Relaxed structures: PtAl with Ni on 1 of 12 Pt sites and Ga on 6 of 12 Al sites

The cell and atoms relaxed within their starting symmetry. The learned potential PET-MAD chose the sites of any additives.

The crystal (Al6Ga6NiPt11), relaxed in r2SCAN:
{"group": "P3", "cell": {"a": 6.898, "c": 8.447}, "sites": [["Al", "1a", 0, 0, 0.1789], ["Al", "1b", "1/3", "2/3", 0.8486], ["Al", "1c", "2/3", "1/3", 0.5084], ["Al", "3d", 0.2698, 0.0405, 0.7198], ["Ga", "3d", 0.1053, 0.3948, 0.3832], ["Ga", "3d", 0.4319, 0.0523, 0.0512], ["Ni", "1b", "1/3", "2/3", 0.148], ["Pt", "1a", 0, 0, 0.49], ["Pt", "1c", "2/3", "1/3", 0.8143], ["Pt", "3d", 0.0378, 0.768, 0.9504], ["Pt", "3d", 0.0637, 0.6278, 0.619], ["Pt", "3d", 0.4004, 0.3072, 0.2804]]}
